Relaxed surfaces of GeNaMgLi (F-43m)

Miller indices refer to the conventional cell with roughly a = 6.7 Å. A slab's termination, or an adsorbate's site, needn't be the most stable one. Unless it was free, the lattice is the bulk crystal's, which may come from another functional.

A (111) slab (4 Ge, 4 Li, 4 Mg and 4 Na atoms), relaxed in r2SCAN+rVV10 with the first 6 atoms held:
16
Lattice="4.6961 0 0 -2.3481 4.067 0 0 0 29.1989" pbc="T T F"
Ge 0 2.711 12.203
Li 2.348 1.356 13.162
Na 0 0 14.12
Mg 0 2.711 15.079
Ge 2.348 1.356 16.037
Li 0 0 16.996
Mg 2.348 1.356 7.447
Ge 0 0 8.326
Li 0 2.711 8.804
Na 2.348 1.356 10.268
Mg 0 0 11.211
Na 0 2.711 17.876
Mg 2.348 1.356 19.062
Ge 0 0 20.006
Li 0 2.711 20.59
Na 2.348 1.356 22.147

A (110) slab (7 Ge, 7 Li, 7 Mg and 7 Na atoms), relaxed in r2SCAN+rVV10 with the first 12 atoms held:
28
Lattice="4.6961 0 0 0 6.6413 0 0 0 28.9084" pbc="T T F"
Ge 0 0 12.106
Mg 2.348 1.66 12.106
Na 0 3.321 12.106
Li 2.348 4.981 12.106
Na 2.348 0 14.454
Li 0 1.66 14.454
Ge 2.348 3.321 14.454
Mg 0 4.981 14.454
Ge 0 0 16.802
Mg 2.348 1.66 16.802
Na 0 3.321 16.802
Li 2.348 4.981 16.802
Na 0 3.482 6.412
Ge 0 6.622 7.408
Mg 2.348 1.431 7.531
Li 2.348 5.217 7.452
Mg 0 4.811 9.507
Li 0 1.692 9.599
Ge 2.348 3.295 9.671
Na 2.348 6.54 9.928
Na 2.348 6.54 18.981
Ge 2.348 3.295 19.237
Li 0 1.692 19.309
Mg 0 4.811 19.401
Mg 2.348 1.431 21.378
Li 2.348 5.217 21.456
Ge 0 6.622 21.501
Na 0 3.482 22.497

A (111) slab (8 Ge, 8 Li, 8 Mg and 8 Na atoms), relaxed in r2SCAN+rVV10 with the first 14 atoms held:
32
Lattice="4.6961 0 0 0 8.1339 0 0 0 30.1575" pbc="T T F"
Mg 0 0 12.203
Mg 2.348 4.067 12.203
Ge 0 2.711 13.162
Ge 2.348 6.778 13.162
Li 2.348 1.356 14.12
Li 0 5.423 14.12
Na 0 0 15.079
Na 2.348 4.067 15.079
Mg 0 2.711 16.037
Mg 2.348 6.778 16.037
Ge 2.348 1.356 16.996
Ge 0 5.423 16.996
Li 0 0 17.955
Li 2.348 4.067 17.955
Na 0 2.75 7.084
Mg 0 5.596 8.428
Mg 2.348 1.179 8.487
Ge 2.348 4.033 9.055
Ge 0 0.041 9.317
Li 2.348 6.757 10.02
Li 0 2.718 10.111
Na 2.348 1.349 11.309
Na 0 5.431 11.287
Na 0 2.914 18.919
Na 2.348 6.61 18.983
Mg 2.348 1.334 19.969
Mg 0 5.458 20.639
Ge 2.348 4.01 20.889
Ge 0 0.078 20.985
Li 0 2.757 21.617
Li 2.348 6.733 21.836
Na 2.348 1.515 22.974

A (100) slab (10 Ge, 10 Li, 10 Mg and 10 Na atoms), relaxed in r2SCAN+rVV10:
40
Lattice="6.6413 0 0 0 6.6413 0 0 0 31.4233" pbc="T T F"
Na 4.233 0.192 7.898
Li 1.66 1.66 7.858
Na 5.729 3.128 7.898
Mg 1.66 4.981 8.065
Ge 0.098 0.073 9.122
Ge 3.222 3.248 9.122
Mg 4.981 4.981 10.507
Li 4.981 1.66 10.615
Mg 1.66 1.66 10.698
Li 1.66 4.981 10.821
Ge 3.355 0.004 12.387
Na 3.389 3.34 12.373
Ge 6.607 3.317 12.387
Na 6.573 6.622 12.373
Li 1.66 1.66 14.012
Mg 1.66 4.981 14.029
Mg 4.981 1.66 14.065
Li 4.981 4.981 14.064
Ge 0.021 0 15.712
Na 3.302 0 15.712
Na 0.019 3.321 15.712
Ge 3.299 3.321 15.712
Mg 1.66 1.66 17.395
Li 4.981 1.66 17.359
Li 1.66 4.981 17.412
Mg 4.981 4.981 17.358
Ge 6.607 3.324 19.036
Ge 3.355 6.638 19.036
Na 6.573 0.019 19.051
Na 3.389 3.302 19.051
Li 1.66 1.66 20.602
Mg 1.66 4.981 20.725
Li 4.981 4.981 20.808
Mg 4.981 1.66 20.916
Ge 3.222 3.393 22.302
Ge 0.098 6.569 22.302
Mg 1.66 1.66 23.358
Na 5.729 3.513 23.525
Na 4.233 6.449 23.525
Li 1.66 4.981 23.565

A (331) slab (7 Ge, 7 Li, 7 Mg and 7 Na atoms), relaxed in r2SCAN+rVV10 with the first 10 atoms held:
28
Lattice="4.6961 0 0 2.3481 10.235 0 0 0 25.1045" pbc="T T F"
Mg 2.348 9.158 10.838
Ge 4.696 7.542 11.219
Li 2.348 5.926 11.6
Na 4.696 4.309 11.981
Mg 2.348 2.693 12.362
Ge 4.696 1.077 12.743
Li 4.696 9.696 13.124
Na 2.348 8.08 13.505
Mg 4.696 6.464 13.885
Ge 2.348 4.848 14.266
Na 4.696 3.348 7.194
Na 2.348 7.113 7.733
Mg 2.348 1.297 7.875
Ge 2.348 10.217 8.241
Li 4.696 8.778 8.716
Ge 2.348 3.849 9.406
Mg 4.696 5.497 9.427
Li 4.696 2.202 9.948
Na 2.348 0.57 10.607
Li 4.696 3.227 14.689
Na 2.348 1.195 15.055
Ge 4.696 8.444 15.823
Li 2.348 6.981 15.945
Mg 2.348 9.854 16.386
Mg 2.348 3.529 16.671
Ge 4.696 2.25 17.23
Na 4.696 5.634 17.366
Li 2.348 1.129 18.182
